Relaxed structures from a DFT study of Si at the Σ17 (530)[001] symmetric tilt grain boundary in bcc Mo

They can include metastable forms and reference structures, such as a clean host or a free molecule. Learned potentials proposed many of the starting structures, and made any amorphous part.

A periodic cell (143 Mo and 1 Si atoms), relaxed in r2SCAN with the first 24 atoms held:
144
Lattice="9.4523 0 0 4.7262 9.186 0 0 0 26.3686" pbc="T T T"
Mo 3.284 4.9 0.523
Mo 6.435 4.9 0.523
Mo 9.585 4.9 0.523
Mo 4.811 7.105 0.649
Mo 7.962 7.105 0.649
Mo 11.112 7.105 0.649
Mo 2.116 0.154 1.606
Mo 5.267 0.154 1.606
Mo 8.418 0.154 1.606
Mo 3.649 2.293 1.946
Mo 6.8 2.293 1.946
Mo 9.951 2.293 1.946
Mo 6.012 6.886 24.422
Mo 9.163 6.886 24.422
Mo 12.314 6.886 24.422
Mo 4.479 4.747 24.763
Mo 7.63 4.747 24.763
Mo 10.781 4.747 24.763
Mo 2.448 2.512 25.72
Mo 5.598 2.512 25.72
Mo 8.749 2.512 25.72
Mo 0.921 0.307 25.845
Mo 4.072 0.307 25.845
Mo 7.223 0.307 25.845
Mo 5.05 4.44 2.585
Mo 8.201 4.438 2.584
Mo 11.352 4.441 2.585
Mo 3.484 6.633 3.047
Mo 6.637 6.634 3.048
Mo 9.786 6.634 3.043
Mo 5.148 8.748 3.643
Mo 8.299 8.752 3.648
Mo 11.448 8.75 3.648
Mo 1.994 1.764 4.182
Mo 5.144 1.764 4.182
Mo 8.296 1.765 4.182
Mo 3.543 3.906 4.706
Mo 6.693 3.907 4.706
Mo 9.844 3.911 4.706
Mo 5.116 6.068 5.242
Mo 8.267 6.068 5.241
Mo 11.416 6.068 5.246
Mo 6.702 8.222 5.801
Mo 9.853 8.22 5.798
Mo 13.001 8.219 5.798
Mo 3.553 1.196 6.326
Mo 6.703 1.198 6.324
Mo 9.852 1.198 6.315
Mo 1.968 3.355 6.883
Mo 5.117 3.352 6.881
Mo 8.27 3.36 6.878
Mo 3.546 5.518 7.405
Mo 6.698 5.517 7.404
Mo 9.849 5.527 7.416
Mo 5.134 7.669 7.956
Mo 8.284 7.665 7.953
Mo 11.438 7.673 7.96
Mo 1.983 0.645 8.505
Mo 5.133 0.637 8.502
Mo 8.289 0.65 8.483
Mo 3.525 2.782 9.03
Mo 6.669 2.784 9.027
Mo 9.828 2.786 9.02
Mo 5.091 4.981 9.55
Mo 8.245 4.989 9.545
Mo 11.397 4.99 9.548
Mo 13.072 7.111 10.145
Mo 6.763 7.1 10.159
Mo 9.925 7.127 10.205
Mo 0.475 0.11 10.601
Mo 3.637 0.083 10.595
Mo 6.783 0.116 10.619
Mo 8.163 2.273 11.249
Mo 4.994 2.218 11.309
Mo 1.845 2.27 11.271
Mo 3.395 4.403 11.583
Mo 6.529 4.409 11.574
Mo 9.684 4.413 11.586
Mo 11.767 6.626 12.546
Mo 5.457 6.651 12.581
Mo 8.604 6.663 12.611
Mo 6.968 8.887 12.645
Si 10.24 8.746 12.656
Mo 13.283 8.875 12.662
Mo 4.57 4.278 13.722
Mo 7.714 4.279 13.703
Mo 10.872 4.28 13.712
Mo 2.967 2.117 13.932
Mo 6.149 2.06 13.852
Mo 9.313 2.105 13.875
Mo 8.929 9.086 14.694
Mo 12.063 9.04 14.782
Mo 5.761 9.062 14.768
Mo 4.244 6.903 15.127
Mo 7.392 6.933 15.116
Mo 10.532 6.916 15.1
Mo 2.812 4.772 15.767
Mo 5.968 4.767 15.755
Mo 9.109 4.769 15.757
Mo 4.382 2.568 16.233
Mo 7.524 2.564 16.218
Mo 10.675 2.564 16.235
Mo 2.732 0.441 16.806
Mo 5.868 0.434 16.804
Mo 9.027 0.44 16.812
Mo 5.885 7.436 17.346
Mo 9.028 7.445 17.334
Mo 12.185 7.432 17.356
Mo 4.335 5.285 17.879
Mo 7.486 5.288 17.872
Mo 10.633 5.293 17.87
Mo 2.76 3.122 18.415
Mo 5.913 3.117 18.412
Mo 9.06 3.12 18.411
Mo 1.179 0.966 18.97
Mo 4.327 0.965 18.962
Mo 7.476 0.966 18.964
Mo 4.326 7.988 19.491
Mo 7.479 7.987 19.488
Mo 10.626 7.987 19.49
Mo 5.911 5.824 20.047
Mo 9.061 5.827 20.042
Mo 12.211 5.825 20.049
Mo 4.335 3.657 20.575
Mo 7.485 3.659 20.573
Mo 10.636 3.66 20.574
Mo 2.748 1.501 21.127
Mo 5.9 1.502 21.127
Mo 9.05 1.501 21.128
Mo 5.901 8.524 21.666
Mo 9.052 8.524 21.664
Mo 12.202 8.525 21.665
Mo 4.356 6.377 22.189
Mo 7.508 6.377 22.189
Mo 10.658 6.377 22.19
Mo 2.786 4.175 22.719
Mo 5.937 4.175 22.719
Mo 9.087 4.176 22.718
Mo 1.12 2.052 23.326
Mo 4.271 2.052 23.325
Mo 7.424 2.052 23.326
Mo 7.414 9.043 23.782
Mo 10.565 9.044 23.784
Mo 13.716 9.043 23.784

A periodic cell (144 Mo and 1 Si atoms), relaxed in r2SCAN with the first 24 atoms held:
145
Lattice="9.4523 0 0 4.7262 9.186 0 0 0 26.3686" pbc="T T T"
Mo 3.284 4.9 0.523
Mo 6.435 4.9 0.523
Mo 9.585 4.9 0.523
Mo 4.811 7.105 0.649
Mo 7.962 7.105 0.649
Mo 11.112 7.105 0.649
Mo 2.116 0.154 1.606
Mo 5.267 0.154 1.606
Mo 8.418 0.154 1.606
Mo 3.649 2.293 1.946
Mo 6.8 2.293 1.946
Mo 9.951 2.293 1.946
Mo 6.012 6.886 24.422
Mo 9.163 6.886 24.422
Mo 12.314 6.886 24.422
Mo 4.479 4.747 24.763
Mo 7.63 4.747 24.763
Mo 10.781 4.747 24.763
Mo 2.448 2.512 25.72
Mo 5.598 2.512 25.72
Mo 8.749 2.512 25.72
Mo 0.921 0.307 25.845
Mo 4.072 0.307 25.845
Mo 7.223 0.307 25.845
Mo 5.061 4.429 2.568
Mo 8.213 4.428 2.569
Mo 11.362 4.428 2.568
Mo 3.502 6.624 3.024
Mo 6.654 6.621 3.024
Mo 9.804 6.624 3.025
Mo 5.166 8.737 3.625
Mo 8.317 8.735 3.623
Mo 11.468 8.738 3.626
Mo 2.019 1.753 4.159
Mo 5.173 1.753 4.157
Mo 8.319 1.752 4.16
Mo 3.571 3.895 4.679
Mo 6.723 3.893 4.684
Mo 9.871 3.897 4.679
Mo 5.148 6.051 5.208
Mo 8.296 6.052 5.211
Mo 11.448 6.054 5.209
Mo 6.737 8.193 5.752
Mo 9.888 8.201 5.765
Mo 13.038 8.202 5.763
Mo 3.595 1.171 6.273
Mo 6.746 1.176 6.288
Mo 9.892 1.175 6.283
Mo 2.017 3.348 6.829
Mo 5.174 3.341 6.837
Mo 8.31 3.34 6.844
Mo 3.593 5.504 7.361
Mo 6.745 5.495 7.37
Mo 9.893 5.5 7.368
Mo 5.187 7.639 7.904
Mo 8.339 7.639 7.911
Mo 11.491 7.647 7.913
Mo 2.049 0.602 8.397
Mo 8.34 0.619 8.45
Mo 5.201 0.618 8.452
Mo 3.626 2.773 8.922
Mo 9.883 2.765 8.947
Mo 6.743 2.756 8.996
Mo 5.152 4.969 9.516
Mo 8.297 4.966 9.52
Mo 11.452 4.987 9.491
Mo 3.662 7.075 10.113
Mo 6.818 7.065 10.107
Mo 9.975 7.065 10.126
Mo 0.561 0.03 10.518
Mo 3.725 0.038 10.54
Mo 6.854 0.057 10.571
Mo 2.128 2.265 10.919
Mo 8.257 2.222 11.194
Mo 5.076 2.216 11.268
Mo 3.456 4.42 11.541
Mo 9.737 4.381 11.538
Mo 6.577 4.364 11.562
Mo 5.482 6.61 12.582
Mo 8.642 6.603 12.566
Mo 11.773 6.621 12.62
Mo 7.091 8.759 12.634
Si 0.789 1.517 12.668
Mo 13.35 8.776 12.66
Mo 10.21 8.854 12.652
Mo 4.476 4.284 13.742
Mo 10.767 4.254 13.731
Mo 7.607 4.34 13.765
Mo 5.969 2.121 13.993
Mo 2.811 2.119 14.121
Mo 8.867 2.147 14.421
Mo 5.717 9.09 14.777
Mo 8.877 9.093 14.751
Mo 12.004 9.086 14.773
Mo 10.494 6.927 15.148
Mo 4.191 6.941 15.165
Mo 7.346 6.942 15.17
Mo 2.731 4.819 15.78
Mo 5.881 4.819 15.796
Mo 9.038 4.838 15.824
Mo 4.29 2.604 16.3
Mo 7.389 2.62 16.394
Mo 10.6 2.614 16.352
Mo 8.968 0.438 16.908
Mo 2.674 0.458 16.855
Mo 5.814 0.455 16.855
Mo 5.83 7.475 17.383
Mo 8.978 7.478 17.382
Mo 12.132 7.471 17.381
Mo 4.276 5.322 17.918
Mo 7.427 5.329 17.93
Mo 10.582 5.323 17.92
Mo 2.713 3.151 18.463
Mo 5.848 3.154 18.475
Mo 9.008 3.157 18.48
Mo 1.128 0.984 19.015
Mo 4.274 0.984 19.011
Mo 7.425 0.977 19.028
Mo 4.283 8.001 19.542
Mo 7.433 8.01 19.531
Mo 10.584 8.009 19.529
Mo 5.87 5.852 20.079
Mo 9.023 5.853 20.08
Mo 12.174 5.851 20.078
Mo 4.296 3.675 20.606
Mo 7.448 3.676 20.613
Mo 10.602 3.677 20.612
Mo 2.718 1.514 21.164
Mo 5.863 1.515 21.17
Mo 9.018 1.516 21.166
Mo 5.873 8.539 21.694
Mo 9.024 8.539 21.692
Mo 12.173 8.538 21.697
Mo 4.334 6.386 22.212
Mo 7.486 6.389 22.212
Mo 10.636 6.388 22.211
Mo 2.768 4.185 22.735
Mo 5.921 4.185 22.736
Mo 9.072 4.184 22.736
Mo 1.101 2.06 23.349
Mo 4.252 2.06 23.343
Mo 7.402 2.06 23.349
Mo 7.4 9.046 23.802
Mo 10.55 9.045 23.803
Mo 13.702 9.045 23.802

A periodic cell (143 Mo and 1 Si atoms), relaxed in r2SCAN with the first 24 atoms held:
144
Lattice="9.4523 0 0 4.7262 9.186 0 0 0 26.3686" pbc="T T T"
Mo 3.284 4.9 0.523
Mo 6.435 4.9 0.523
Mo 9.585 4.9 0.523
Mo 4.811 7.105 0.649
Mo 7.962 7.105 0.649
Mo 11.112 7.105 0.649
Mo 2.116 0.154 1.606
Mo 5.267 0.154 1.606
Mo 8.418 0.154 1.606
Mo 3.649 2.293 1.946
Mo 6.8 2.293 1.946
Mo 9.951 2.293 1.946
Mo 6.012 6.886 24.422
Mo 9.163 6.886 24.422
Mo 12.314 6.886 24.422
Mo 4.479 4.747 24.763
Mo 7.63 4.747 24.763
Mo 10.781 4.747 24.763
Mo 2.448 2.512 25.72
Mo 5.598 2.512 25.72
Mo 8.749 2.512 25.72
Mo 0.921 0.307 25.845
Mo 4.072 0.307 25.845
Mo 7.223 0.307 25.845
Mo 5.049 4.442 2.578
Mo 8.2 4.445 2.586
Mo 11.35 4.446 2.586
Mo 3.484 6.639 3.046
Mo 6.632 6.639 3.046
Mo 9.785 6.639 3.048
Mo 5.147 8.764 3.649
Mo 8.298 8.759 3.649
Mo 11.449 8.759 3.649
Mo 1.991 1.772 4.182
Mo 5.143 1.771 4.182
Mo 8.295 1.773 4.184
Mo 3.541 3.917 4.708
Mo 6.695 3.918 4.708
Mo 9.844 3.914 4.704
Mo 5.116 6.081 5.233
Mo 8.266 6.08 5.242
Mo 11.417 6.08 5.245
Mo 6.701 8.232 5.8
Mo 9.851 8.23 5.799
Mo 13.002 8.232 5.801
Mo 3.553 1.209 6.323
Mo 6.703 1.211 6.325
Mo 9.853 1.221 6.341
Mo 1.966 3.368 6.875
Mo 5.117 3.37 6.876
Mo 8.266 3.372 6.878
Mo 3.549 5.533 7.402
Mo 6.691 5.537 7.4
Mo 9.847 5.53 7.395
Mo 5.133 7.69 7.957
Mo 8.285 7.688 7.96
Mo 11.437 7.694 7.963
Mo 1.981 0.663 8.498
Mo 5.134 0.655 8.502
Mo 8.281 0.667 8.494
Mo 3.532 2.801 9.017
Mo 6.675 2.809 9.018
Mo 9.824 2.841 9.073
Mo 5.103 5.009 9.54
Mo 8.247 5.006 9.544
Mo 11.414 5.005 9.52
Mo 6.765 7.128 10.162
Mo 9.927 7.089 10.169
Mo 13.072 7.138 10.151
Mo 0.48 0.135 10.618
Mo 3.632 0.124 10.606
Mo 6.778 0.149 10.617
Mo 1.855 2.301 11.262
Mo 5.004 2.286 11.254
Mo 8.177 2.289 11.253
Si 9.714 4.433 11.488
Mo 3.392 4.447 11.576
Mo 6.541 4.424 11.58
Mo 8.652 6.591 12.592
Mo 5.462 6.684 12.56
Mo 11.768 6.674 12.552
Mo 10.105 8.838 12.66
Mo 6.971 8.877 12.667
Mo 13.273 8.86 12.665
Mo 4.583 4.289 13.695
Mo 7.749 4.262 13.684
Mo 10.831 4.287 13.65
Mo 3.039 2.099 13.813
Mo 6.197 2.071 13.805
Mo 9.344 2.053 13.861
Mo 5.77 9.027 14.79
Mo 8.906 9.045 14.786
Mo 12.059 9.031 14.785
Mo 4.231 6.885 15.133
Mo 7.391 6.893 15.116
Mo 10.529 6.886 15.119
Mo 2.807 4.735 15.72
Mo 5.971 4.736 15.743
Mo 9.12 4.738 15.739
Mo 7.532 2.547 16.219
Mo 4.381 2.555 16.209
Mo 10.688 2.556 16.209
Mo 2.725 0.425 16.826
Mo 5.871 0.423 16.818
Mo 9.023 0.428 16.823
Mo 5.88 7.407 17.349
Mo 9.03 7.409 17.351
Mo 12.182 7.408 17.353
Mo 4.328 5.268 17.874
Mo 7.483 5.265 17.871
Mo 10.633 5.266 17.864
Mo 2.756 3.109 18.406
Mo 5.908 3.105 18.408
Mo 9.06 3.106 18.408
Mo 1.173 0.95 18.965
Mo 4.325 0.951 18.967
Mo 7.474 0.951 18.967
Mo 4.324 7.971 19.492
Mo 7.474 7.97 19.494
Mo 10.626 7.97 19.493
Mo 5.906 5.809 20.043
Mo 9.058 5.81 20.047
Mo 12.21 5.809 20.046
Mo 4.331 3.644 20.573
Mo 7.482 3.646 20.573
Mo 10.633 3.646 20.571
Mo 2.748 1.493 21.127
Mo 5.898 1.492 21.127
Mo 9.05 1.492 21.125
Mo 5.9 8.514 21.665
Mo 9.051 8.515 21.665
Mo 12.202 8.515 21.665
Mo 4.356 6.369 22.188
Mo 7.507 6.369 22.191
Mo 10.657 6.369 22.19
Mo 2.785 4.169 22.718
Mo 5.936 4.17 22.718
Mo 9.086 4.169 22.72
Mo 1.12 2.048 23.325
Mo 4.271 2.048 23.326
Mo 7.422 2.048 23.326
Mo 7.415 9.039 23.783
Mo 10.565 9.039 23.784
Mo 13.716 9.039 23.783

A periodic cell (144 Mo and 1 Si atoms), relaxed in r2SCAN with the first 24 atoms held:
145
Lattice="9.4523 0 0 4.7262 9.186 0 0 0 26.3686" pbc="T T T"
Mo 3.284 4.9 0.523
Mo 6.435 4.9 0.523
Mo 9.585 4.9 0.523
Mo 4.811 7.105 0.649
Mo 7.962 7.105 0.649
Mo 11.112 7.105 0.649
Mo 2.116 0.154 1.606
Mo 5.267 0.154 1.606
Mo 8.418 0.154 1.606
Mo 3.649 2.293 1.946
Mo 6.8 2.293 1.946
Mo 9.951 2.293 1.946
Mo 6.012 6.886 24.422
Mo 9.163 6.886 24.422
Mo 12.314 6.886 24.422
Mo 4.479 4.747 24.763
Mo 7.63 4.747 24.763
Mo 10.781 4.747 24.763
Mo 2.448 2.512 25.72
Mo 5.598 2.512 25.72
Mo 8.749 2.512 25.72
Mo 0.921 0.307 25.845
Mo 4.072 0.307 25.845
Mo 7.223 0.307 25.845
Mo 5.035 4.427 2.57
Mo 8.185 4.424 2.566
Mo 11.337 4.427 2.568
Mo 3.465 6.62 3.025
Mo 6.612 6.62 3.022
Mo 9.766 6.62 3.023
Mo 5.125 8.73 3.631
Mo 8.276 8.732 3.628
Mo 11.429 8.73 3.628
Mo 1.962 1.746 4.162
Mo 5.113 1.748 4.163
Mo 8.264 1.744 4.163
Mo 3.507 3.887 4.687
Mo 6.657 3.885 4.683
Mo 9.809 3.878 4.674
Mo 5.07 6.04 5.214
Mo 8.22 6.035 5.202
Mo 11.375 6.038 5.211
Mo 6.649 8.19 5.759
Mo 9.806 8.193 5.755
Mo 12.958 8.185 5.768
Mo 3.5 1.173 6.291
Mo 6.651 1.168 6.291
Mo 9.803 1.162 6.292
Mo 1.909 3.318 6.844
Mo 8.207 3.318 6.843
Mo 5.052 3.328 6.855
Mo 9.772 5.459 7.331
Mo 3.477 5.476 7.384
Mo 6.618 5.475 7.373
Mo 5.056 7.607 7.927
Mo 8.192 7.626 7.865
Mo 11.376 7.623 7.889
Mo 1.916 0.612 8.448
Mo 5.066 0.631 8.428
Mo 8.224 0.609 8.445
Mo 3.449 2.739 9.026
Mo 6.591 2.744 9.002
Mo 9.748 2.725 8.99
Mo 4.992 4.93 9.545
Mo 8.124 4.914 9.489
Mo 11.286 4.901 9.481
Mo 9.725 7.085 9.908
Mo 6.685 7.05 10.128
Mo 12.953 7.061 10.179
Mo 0.445 0.011 10.532
Mo 3.579 0.04 10.504
Mo 6.737 0.079 10.484
Mo 8.05 2.18 11.248
Mo 1.754 2.185 11.287
Mo 4.889 2.154 11.346
Mo 6.441 4.338 11.583
Mo 9.515 4.266 11.568
Mo 3.279 4.358 11.584
Si 10.944 6.251 11.777
Mo 8.464 6.699 12.553
Mo 10.407 8.634 12.623
Mo 5.699 6.636 12.699
Mo 7.127 8.961 12.654
Mo 13.4 9.039 12.697
Mo 12.557 6.643 13.388
Mo 4.613 4.294 13.722
Mo 7.708 4.321 13.713
Mo 10.901 4.367 13.713
Mo 6.136 2.118 13.985
Mo 2.976 2.22 14.007
Mo 9.291 2.192 14.039
Mo 9.052 9.152 14.681
Mo 5.889 9.184 14.792
Mo 12.19 9.17 14.839
Mo 7.513 6.988 15.156
Mo 10.665 6.982 15.257
Mo 4.475 6.997 15.377
Mo 2.894 4.824 15.833
Mo 6.042 4.818 15.794
Mo 9.182 4.847 15.771
Mo 4.445 2.639 16.283
Mo 7.596 2.645 16.285
Mo 10.748 2.664 16.29
Mo 2.831 0.509 16.828
Mo 5.952 0.506 16.859
Mo 9.123 0.521 16.884
Mo 5.986 7.514 17.42
Mo 9.113 7.511 17.376
Mo 12.263 7.509 17.424
Mo 7.561 5.344 17.919
Mo 10.702 5.343 17.927
Mo 4.409 5.33 17.952
Mo 2.826 3.169 18.463
Mo 5.978 3.173 18.453
Mo 9.129 3.187 18.453
Mo 1.238 1.023 19.006
Mo 4.382 1.017 19.003
Mo 7.533 1.02 19.01
Mo 4.386 8.038 19.546
Mo 7.537 8.037 19.522
Mo 10.678 8.035 19.536
Mo 5.963 5.865 20.089
Mo 9.11 5.87 20.081
Mo 12.261 5.867 20.085
Mo 4.375 3.69 20.612
Mo 7.526 3.697 20.606
Mo 10.676 3.696 20.609
Mo 2.79 1.531 21.156
Mo 5.939 1.534 21.157
Mo 9.09 1.538 21.16
Mo 5.934 8.557 21.689
Mo 9.085 8.556 21.691
Mo 12.233 8.555 21.692
Mo 4.387 6.4 22.215
Mo 7.539 6.403 22.21
Mo 10.688 6.402 22.215
Mo 2.807 4.193 22.736
Mo 5.961 4.193 22.736
Mo 9.11 4.195 22.735
Mo 1.136 2.067 23.346
Mo 4.287 2.067 23.348
Mo 7.439 2.067 23.346
Mo 7.425 9.052 23.798
Mo 10.575 9.055 23.796
Mo 13.726 9.052 23.799

A periodic cell (143 Mo and 1 Si atoms), relaxed in r2SCAN with the first 24 atoms held:
144
Lattice="9.4523 0 0 4.7262 9.186 0 0 0 26.3686" pbc="T T T"
Mo 3.284 4.9 0.523
Mo 6.435 4.9 0.523
Mo 9.585 4.9 0.523
Mo 4.811 7.105 0.649
Mo 7.962 7.105 0.649
Mo 11.112 7.105 0.649
Mo 2.116 0.154 1.606
Mo 5.267 0.154 1.606
Mo 8.418 0.154 1.606
Mo 3.649 2.293 1.946
Mo 6.8 2.293 1.946
Mo 9.951 2.293 1.946
Mo 6.012 6.886 24.422
Mo 9.163 6.886 24.422
Mo 12.314 6.886 24.422
Mo 4.479 4.747 24.763
Mo 7.63 4.747 24.763
Mo 10.781 4.747 24.763
Mo 2.448 2.512 25.72
Mo 5.598 2.512 25.72
Mo 8.749 2.512 25.72
Mo 0.921 0.307 25.845
Mo 4.072 0.307 25.845
Mo 7.223 0.307 25.845
Mo 5.042 4.45 2.581
Mo 8.193 4.451 2.581
Mo 11.344 4.452 2.583
Mo 3.475 6.646 3.039
Mo 6.624 6.646 3.041
Mo 9.776 6.646 3.042
Mo 5.138 8.769 3.648
Mo 8.29 8.767 3.648
Mo 11.441 8.767 3.648
Mo 1.982 1.784 4.176
Mo 5.132 1.784 4.175
Mo 8.283 1.786 4.175
Mo 3.53 3.93 4.7
Mo 6.681 3.928 4.699
Mo 9.832 3.93 4.701
Mo 5.1 6.094 5.235
Mo 8.252 6.092 5.234
Mo 11.402 6.094 5.239
Mo 6.685 8.249 5.788
Mo 9.837 8.249 5.792
Mo 12.986 8.25 5.789
Mo 3.535 1.23 6.317
Mo 6.687 1.227 6.319
Mo 9.835 1.231 6.323
Mo 1.946 3.393 6.875
Mo 5.097 3.386 6.87
Mo 8.25 3.393 6.874
Mo 3.518 5.551 7.398
Mo 6.667 5.551 7.383
Mo 9.826 5.557 7.393
Mo 5.102 7.715 7.946
Mo 8.258 7.711 7.936
Mo 11.411 7.714 7.955
Mo 1.949 0.699 8.483
Mo 5.108 0.688 8.492
Mo 8.252 0.692 8.494
Mo 3.504 2.828 9.028
Mo 6.653 2.83 9.013
Mo 9.807 2.851 9.031
Mo 5.062 5.022 9.534
Mo 8.213 5.034 9.53
Mo 11.374 5.035 9.559
Mo 6.7 7.163 10.088
Mo 9.867 7.151 10.14
Mo 13.021 7.158 10.137
Mo 0.436 0.184 10.6
Mo 3.591 0.154 10.582
Mo 6.731 0.179 10.639
Mo 1.861 2.318 11.246
Mo 8.173 2.331 11.244
Mo 5.014 2.307 11.259
Mo 3.4 4.463 11.604
Mo 6.525 4.451 11.579
Mo 9.669 4.541 11.622
Si 8.246 6.65 12.288
Mo 5.358 6.703 12.445
Mo 11.648 6.7 12.492
Mo 6.925 8.889 12.644
Mo 13.222 8.871 12.65
Mo 10.031 8.809 12.666
Mo 10.972 4.239 13.708
Mo 4.659 4.252 13.712
Mo 7.875 4.384 13.679
Mo 3.083 2.078 13.841
Mo 6.258 2.051 13.767
Mo 9.382 2.076 13.813
Mo 5.776 9.013 14.783
Mo 8.929 9.043 14.829
Mo 12.077 9.012 14.796
Mo 7.427 6.845 15.088
Mo 4.256 6.863 15.101
Mo 10.577 6.856 15.148
Mo 2.873 4.706 15.775
Mo 6.033 4.708 15.765
Mo 9.186 4.699 15.797
Mo 4.427 2.524 16.225
Mo 7.581 2.531 16.197
Mo 10.727 2.514 16.235
Mo 2.744 0.399 16.832
Mo 5.901 0.408 16.835
Mo 9.052 0.399 16.822
Mo 5.911 7.386 17.342
Mo 12.207 7.385 17.347
Mo 9.058 7.383 17.354
Mo 4.371 5.245 17.877
Mo 7.518 5.247 17.876
Mo 10.675 5.239 17.896
Mo 2.793 3.079 18.424
Mo 5.947 3.084 18.421
Mo 9.093 3.076 18.425
Mo 1.201 0.925 18.974
Mo 4.354 0.929 18.973
Mo 7.505 0.928 18.967
Mo 7.503 7.949 19.494
Mo 4.351 7.951 19.495
Mo 10.653 7.953 19.497
Mo 5.932 5.795 20.05
Mo 9.083 5.793 20.055
Mo 12.236 5.795 20.056
Mo 4.354 3.63 20.577
Mo 7.502 3.63 20.575
Mo 10.653 3.628 20.582
Mo 2.766 1.477 21.132
Mo 5.918 1.478 21.132
Mo 9.068 1.477 21.132
Mo 5.916 8.502 21.668
Mo 9.067 8.502 21.668
Mo 12.219 8.503 21.666
Mo 4.369 6.358 22.19
Mo 7.518 6.358 22.192
Mo 10.67 6.358 22.192
Mo 2.796 4.158 22.726
Mo 5.946 4.16 22.724
Mo 9.097 4.159 22.725
Mo 1.131 2.04 23.33
Mo 4.282 2.041 23.33
Mo 7.432 2.04 23.329
Mo 7.422 9.032 23.784
Mo 10.573 9.03 23.786
Mo 13.723 9.031 23.785

A periodic cell (143 Mo and 1 Si atoms), relaxed in r2SCAN with the first 24 atoms held:
144
Lattice="9.4523 0 0 4.7262 9.186 0 0 0 26.3686" pbc="T T T"
Mo 3.284 4.9 0.523
Mo 6.435 4.9 0.523
Mo 9.585 4.9 0.523
Mo 4.811 7.105 0.649
Mo 7.962 7.105 0.649
Mo 11.112 7.105 0.649
Mo 2.116 0.154 1.606
Mo 5.267 0.154 1.606
Mo 8.418 0.154 1.606
Mo 3.649 2.293 1.946
Mo 6.8 2.293 1.946
Mo 9.951 2.293 1.946
Mo 6.012 6.886 24.422
Mo 9.163 6.886 24.422
Mo 12.314 6.886 24.422
Mo 4.479 4.747 24.763
Mo 7.63 4.747 24.763
Mo 10.781 4.747 24.763
Mo 2.448 2.512 25.72
Mo 5.598 2.512 25.72
Mo 8.749 2.512 25.72
Mo 0.921 0.307 25.845
Mo 4.072 0.307 25.845
Mo 7.223 0.307 25.845
Mo 5.05 4.438 2.584
Mo 8.2 4.434 2.584
Mo 11.35 4.433 2.585
Mo 3.484 6.623 3.045
Mo 6.633 6.623 3.048
Mo 9.786 6.624 3.045
Mo 5.144 8.734 3.643
Mo 8.292 8.739 3.647
Mo 11.447 8.738 3.647
Mo 1.988 1.751 4.182
Mo 5.139 1.753 4.176
Mo 8.291 1.752 4.182
Mo 3.536 3.891 4.711
Mo 6.689 3.89 4.708
Mo 9.839 3.89 4.708
Mo 8.261 6.048 5.241
Mo 11.412 6.046 5.243
Mo 5.109 6.055 5.259
Mo 6.695 8.196 5.793
Mo 9.845 8.196 5.796
Mo 12.997 8.194 5.791
Mo 3.549 1.176 6.317
Mo 6.689 1.175 6.316
Mo 9.846 1.173 6.31
Mo 1.962 3.334 6.883
Mo 5.109 3.331 6.883
Mo 8.26 3.336 6.882
Mo 3.532 5.487 7.412
Mo 6.684 5.488 7.404
Mo 9.835 5.475 7.414
Mo 8.28 7.633 7.944
Mo 11.424 7.63 7.944
Mo 5.129 7.659 7.995
Mo 1.99 0.624 8.461
Mo 5.116 0.623 8.485
Mo 8.251 0.625 8.45
Mo 3.502 2.755 9.046
Mo 6.648 2.761 9.024
Mo 9.794 2.706 9.063
Mo 8.223 4.963 9.549
Mo 5.07 4.949 9.561
Mo 11.37 4.942 9.55
Mo 6.757 7.057 10.148
Mo 9.917 7.069 10.144
Mo 13.062 7.073 10.174
Si 0.469 0.051 10.417
Mo 3.635 0.05 10.574
Mo 6.803 0.07 10.562
Mo 1.748 2.155 11.341
Mo 4.951 2.234 11.3
Mo 8.107 2.228 11.274
Mo 3.34 4.381 11.593
Mo 6.51 4.37 11.585
Mo 9.658 4.376 11.587
Mo 5.481 6.611 12.624
Mo 8.63 6.651 12.573
Mo 11.782 6.68 12.583
Mo 7.045 8.807 12.622
Mo 10.211 8.845 12.633
Mo 13.475 8.928 12.571
Mo 4.545 4.289 13.71
Mo 7.704 4.304 13.717
Mo 10.857 4.305 13.718
Mo 2.952 2.132 13.94
Mo 6.106 2.134 13.947
Mo 9.244 2.157 13.994
Mo 5.796 9.119 14.728
Mo 8.948 9.1 14.735
Mo 12.115 9.11 14.693
Mo 7.404 6.948 15.13
Mo 4.249 6.962 15.103
Mo 10.564 6.955 15.116
Mo 2.817 4.808 15.765
Mo 5.968 4.813 15.759
Mo 9.122 4.816 15.765
Mo 4.387 2.599 16.243
Mo 7.533 2.605 16.254
Mo 10.69 2.609 16.256
Mo 2.748 0.469 16.809
Mo 5.905 0.469 16.801
Mo 9.051 0.469 16.8
Mo 5.896 7.475 17.338
Mo 9.051 7.476 17.345
Mo 12.201 7.477 17.335
Mo 4.347 5.32 17.875
Mo 7.496 5.32 17.88
Mo 10.647 5.321 17.88
Mo 2.772 3.147 18.42
Mo 5.922 3.147 18.416
Mo 9.073 3.148 18.418
Mo 1.187 0.988 18.97
Mo 4.338 0.988 18.967
Mo 7.486 0.987 18.968
Mo 4.335 8.01 19.491
Mo 7.487 8.01 19.493
Mo 10.638 8.011 19.492
Mo 5.918 5.849 20.046
Mo 9.069 5.849 20.048
Mo 12.22 5.85 20.046
Mo 4.34 3.678 20.575
Mo 7.491 3.677 20.576
Mo 10.642 3.678 20.577
Mo 2.756 1.518 21.132
Mo 5.907 1.518 21.13
Mo 9.058 1.518 21.13
Mo 5.907 8.54 21.666
Mo 9.058 8.54 21.665
Mo 12.209 8.54 21.665
Mo 4.363 6.39 22.191
Mo 7.513 6.39 22.191
Mo 10.664 6.39 22.191
Mo 2.789 4.189 22.718
Mo 5.94 4.188 22.718
Mo 9.091 4.187 22.72
Mo 1.122 2.061 23.327
Mo 4.271 2.061 23.327
Mo 7.423 2.061 23.327
Mo 7.415 9.049 23.785
Mo 13.717 9.05 23.784
Mo 10.566 9.05 23.784
